Relaxed structures: R-3m Pt3Te4(0001) on Fm-3m Ni(100)

5 cells of Pt3Te4(0001) on 12 of Ni(100), with [10-10] along [001]; the film is strained by +4.2% and +0.2% in the plane and −2.6% along its normal. The learned potential PET-MAD placed the film on the substrate, for up to three pairs of terminations. DFT then relaxed up to 6 Å on each side of the interface, with the rest of the substrate held and the rest of the film rigid, and the same atoms of each slab alone.

The interface (84 Ni, 15 Pt and 20 Te atoms), relaxed in r2SCAN+rVV10:
119
Lattice="4.9059 4.9059 0 -9.8118 4.9059 0 0 0 35.84" pbc="T T F"
Ni 0 0 7.077
Ni -4.906 2.453 7.077
Ni -2.453 2.453 7.077
Ni 0 2.453 7.077
Ni 2.453 2.453 7.077
Ni -7.359 4.906 7.077
Ni -4.906 4.906 7.077
Ni -2.453 4.906 7.077
Ni 0 4.906 7.077
Ni 2.453 4.906 7.077
Ni -4.906 7.359 7.077
Ni -2.453 7.359 7.077
Ni -1.226 1.226 8.811
Ni 1.227 1.226 8.811
Ni -6.132 3.679 8.811
Ni -3.679 3.679 8.811
Ni -1.226 3.679 8.811
Ni 1.227 3.679 8.811
Ni 3.679 3.679 8.811
Ni -6.132 6.132 8.811
Ni -3.679 6.132 8.811
Ni -1.226 6.132 8.811
Ni 1.227 6.132 8.811
Ni -3.679 8.585 8.811
Ni 0 0 10.546
Ni -4.906 2.453 10.546
Ni -2.453 2.453 10.546
Ni 0 2.453 10.546
Ni 2.453 2.453 10.546
Ni -7.359 4.906 10.546
Ni -4.906 4.906 10.546
Ni -2.453 4.906 10.546
Ni 0 4.906 10.546
Ni 2.453 4.906 10.546
Ni -4.906 7.359 10.546
Ni -2.453 7.359 10.546
Ni -1.226 1.226 12.28
Ni 1.227 1.226 12.28
Ni -6.132 3.679 12.28
Ni -3.679 3.679 12.28
Ni -1.226 3.679 12.28
Ni 1.227 3.679 12.28
Ni 3.679 3.679 12.28
Ni -6.132 6.132 12.28
Ni -3.679 6.132 12.28
Ni -1.226 6.132 12.28
Ni 1.227 6.132 12.28
Ni -3.679 8.585 12.28
Ni -2.45 2.447 14.012
Ni -0.007 2.445 14.017
Ni -4.905 2.453 14.021
Ni -7.366 4.902 14.017
Ni -4.898 4.903 14.011
Ni -2.454 4.901 14.018
Ni -0.001 4.91 14.013
Ni 2.454 4.906 14.023
Ni 4.901 4.907 14.013
Ni -7.356 7.358 14.012
Ni -4.906 7.36 14.022
Ni -2.456 7.367 14.011
Ni 1.214 1.214 15.745
Ni -6.133 3.685 15.739
Ni -1.236 3.668 15.743
Ni 1.218 3.673 15.726
Ni -6.124 6.121 15.737
Ni -3.671 6.132 15.74
Ni -1.239 6.145 15.742
Ni -1.231 1.214 15.782
Ni -3.662 3.66 15.763
Ni 1.232 6.144 15.751
Ni -6.122 8.591 15.754
Ni -3.7 8.599 15.768
Ni 2.449 2.451 17.375
Ni -4.91 4.924 17.406
Ni 0.004 4.904 17.376
Ni -2.435 7.353 17.42
Ni -2.463 2.46 17.51
Ni 0.011 2.464 17.457
Ni -7.348 4.913 17.469
Ni -2.442 4.912 17.478
Ni 2.411 4.864 17.483
Ni -4.919 7.339 17.496
Ni -0.011 7.359 17.498
Ni -4.9 9.802 17.539
Te -1.402 1.131 19.437
Te -3.474 8.027 19.53
Te -4.357 3.984 19.572
Te -0.486 5.05 19.692
Te -7.32 6.995 19.712
Pt -2.128 3.343 20.803
Pt 1.806 4.373 20.802
Pt -9.013 5.335 20.81
Pt -5.06 6.277 20.796
Pt -1.195 7.303 20.801
Pt 0.142 2.7 22.228
Pt -6.744 4.658 22.229
Pt -2.808 5.617 22.226
Pt 1.095 6.621 22.218
Pt -5.748 8.561 22.214
Te -1.536 1.023 23.329
Te -4.49 3.973 23.393
Te -0.545 4.947 23.435
Te -7.418 6.917 23.441
Te -3.486 7.876 23.375
Te -2.215 3.289 26.023
Te 1.71 4.271 26.023
Te -9.083 5.252 26.023
Te -5.159 6.233 26.023
Te -1.234 7.214 26.023
Pt 0.057 2.617 27.367
Pt -6.812 4.58 27.367
Pt -2.887 5.561 27.367
Pt 1.038 6.542 27.367
Pt -5.831 8.504 27.367
Te -1.598 0.96 28.722
Te -4.542 3.904 28.722
Te -0.617 4.885 28.722
Te -7.485 6.847 28.722
Te -3.561 7.828 28.722

The strained slab of R-3m Pt3Te4(0001) alone (15 Pt and 20 Te atoms), relaxed in r2SCAN+rVV10:
35
Lattice="4.9059 4.9059 0 -9.8118 4.9059 0 0 0 22.4" pbc="T T F"
Te -1.465 1.092 6.668
Te -4.408 4.035 6.668
Te -0.484 5.016 6.668
Te -7.352 6.979 6.668
Te -3.427 7.96 6.668
Pt -2.153 3.35 7.827
Pt 1.772 4.331 7.826
Pt -9.021 5.312 7.826
Pt -5.096 6.293 7.827
Pt -1.172 7.274 7.827
Pt 0.112 2.67 9.252
Pt -6.756 4.632 9.252
Pt -2.832 5.613 9.252
Pt 1.093 6.594 9.252
Pt -5.775 8.557 9.252
Te -1.557 1.007 10.438
Te -4.501 3.951 10.438
Te -0.576 4.932 10.438
Te -7.444 6.894 10.438
Te -3.519 7.875 10.438
Te -2.226 3.282 13.064
Te 1.699 4.263 13.064
Te -9.094 5.245 13.064
Te -5.169 6.226 13.064
Te -1.244 7.207 13.064
Pt 0.046 2.61 14.408
Pt -6.822 4.572 14.408
Pt -2.897 5.554 14.408
Pt 1.027 6.535 14.408
Pt -5.841 8.497 14.408
Te -1.609 0.953 15.762
Te -4.552 3.896 15.762
Te -0.628 4.878 15.762
Te -7.496 6.84 15.762
Te -3.571 7.821 15.762

The interface (84 Ni, 15 Pt and 20 Te atoms), relaxed in r2SCAN+rVV10:
119
Lattice="4.9059 4.9059 0 -9.8118 4.9059 0 0 0 35.84" pbc="T T F"
Ni 0 0 7.111
Ni -4.906 2.453 7.111
Ni -2.453 2.453 7.111
Ni 0 2.453 7.111
Ni 2.453 2.453 7.111
Ni -7.359 4.906 7.111
Ni -4.906 4.906 7.111
Ni -2.453 4.906 7.111
Ni 0 4.906 7.111
Ni 2.453 4.906 7.111
Ni -4.906 7.359 7.111
Ni -2.453 7.359 7.111
Ni -1.226 1.226 8.845
Ni 1.227 1.226 8.845
Ni -6.132 3.679 8.845
Ni -3.679 3.679 8.845
Ni -1.226 3.679 8.845
Ni 1.227 3.679 8.845
Ni 3.679 3.679 8.845
Ni -6.132 6.132 8.845
Ni -3.679 6.132 8.845
Ni -1.226 6.132 8.845
Ni 1.227 6.132 8.845
Ni -3.679 8.585 8.845
Ni 0 0 10.58
Ni -4.906 2.453 10.58
Ni -2.453 2.453 10.58
Ni 0 2.453 10.58
Ni 2.453 2.453 10.58
Ni -7.359 4.906 10.58
Ni -4.906 4.906 10.58
Ni -2.453 4.906 10.58
Ni 0 4.906 10.58
Ni 2.453 4.906 10.58
Ni -4.906 7.359 10.58
Ni -2.453 7.359 10.58
Ni -1.226 1.226 12.314
Ni 1.227 1.226 12.314
Ni -6.132 3.679 12.314
Ni -3.679 3.679 12.314
Ni -1.226 3.679 12.314
Ni 1.227 3.679 12.314
Ni 3.679 3.679 12.314
Ni -6.132 6.132 12.314
Ni -3.679 6.132 12.314
Ni -1.226 6.132 12.314
Ni 1.227 6.132 12.314
Ni -3.679 8.585 12.314
Ni -2.449 2.446 14.045
Ni -4.9 4.902 14.045
Ni 4.901 4.907 14.047
Ni -2.458 7.365 14.044
Ni -0.005 2.447 14.053
Ni -7.363 4.901 14.051
Ni -2.457 4.903 14.05
Ni -0.003 4.908 14.051
Ni 2.452 4.904 14.056
Ni -7.359 7.357 14.051
Ni -4.91 7.36 14.053
Ni 0 7.355 14.052
Ni -1.229 1.217 15.809
Ni -6.131 3.677 15.775
Ni -3.667 3.662 15.789
Ni -1.24 3.671 15.782
Ni 1.219 3.674 15.771
Ni -8.597 6.117 15.785
Ni -6.127 6.122 15.774
Ni -3.678 6.134 15.776
Ni -1.237 6.141 15.777
Ni 1.229 6.138 15.786
Ni -6.128 8.587 15.789
Ni -3.698 8.597 15.795
Ni 2.444 2.444 17.428
Ni -4.922 4.923 17.441
Ni -0.003 4.899 17.429
Ni -2.469 2.46 17.527
Ni 0.003 2.46 17.496
Ni -7.352 4.9 17.502
Ni -2.455 4.91 17.507
Ni 2.422 4.873 17.509
Ni -4.917 7.35 17.523
Ni -2.434 7.338 17.452
Ni -0.001 7.358 17.526
Ni -4.901 9.797 17.559
Te -1.354 1.189 19.475
Te -4.299 4.052 19.62
Te -3.431 8.113 19.56
Te -0.438 5.104 19.755
Te -7.291 7.055 19.777
Pt -2.07 3.434 21.049
Pt -5.02 6.379 21.033
Pt -1.107 7.368 21.034
Pt 1.852 4.429 21.056
Pt -8.95 5.414 21.058
Te 0.164 2.752 22.407
Te -6.649 4.692 22.384
Te -2.785 5.749 22.38
Te 1.212 6.685 22.385
Te -5.692 8.683 22.383
Te -1.455 1.113 24.952
Te -4.399 4.056 24.952
Te -0.474 5.037 24.952
Te -7.343 7 24.952
Te -3.418 7.981 24.952
Pt -2.136 3.375 26.13
Pt 1.788 4.356 26.13
Pt -9.005 5.337 26.13
Pt -5.08 6.318 26.13
Pt -1.155 7.299 26.13
Pt 0.128 2.699 27.568
Pt -6.74 4.661 27.568
Pt -2.815 5.642 27.568
Pt 1.11 6.623 27.568
Pt -5.759 8.586 27.568
Te -1.538 1.032 28.713
Te -4.481 3.976 28.713
Te -0.556 4.957 28.713
Te -7.425 6.919 28.713
Te -3.5 7.9 28.713

The strained slab of R-3m Pt3Te4(0001) alone (15 Pt and 20 Te atoms), relaxed in r2SCAN+rVV10:
35
Lattice="4.9059 4.9059 0 -9.8118 4.9059 0 0 0 22.4" pbc="T T F"
Te -1.415 1.158 6.694
Te -4.358 4.101 6.695
Te -0.433 5.083 6.693
Te -7.302 7.045 6.693
Te -3.377 8.027 6.693
Pt -2.087 3.429 8.04
Pt 1.836 4.41 8.04
Pt -8.956 5.391 8.04
Pt -5.031 6.373 8.04
Pt -1.108 7.353 8.04
Te 0.188 2.759 9.378
Te -6.679 4.721 9.377
Te -2.756 5.702 9.378
Te 1.169 6.684 9.377
Te -5.699 8.646 9.377
Te -1.46 1.106 11.999
Te -4.404 4.049 11.999
Te -0.479 5.03 11.999
Te -7.347 6.993 11.999
Te -3.423 7.974 11.999
Pt -2.141 3.368 13.177
Pt 1.784 4.349 13.177
Pt -9.009 5.33 13.177
Pt -5.085 6.312 13.177
Pt -1.16 7.293 13.177
Pt 0.123 2.692 14.616
Pt -6.745 4.654 14.616
Pt -2.82 5.636 14.616
Pt 1.105 6.617 14.616
Pt -5.764 8.579 14.616
Te -1.543 1.025 15.761
Te -4.486 3.969 15.761
Te -0.561 4.95 15.761
Te -7.43 6.912 15.761
Te -3.505 7.894 15.761
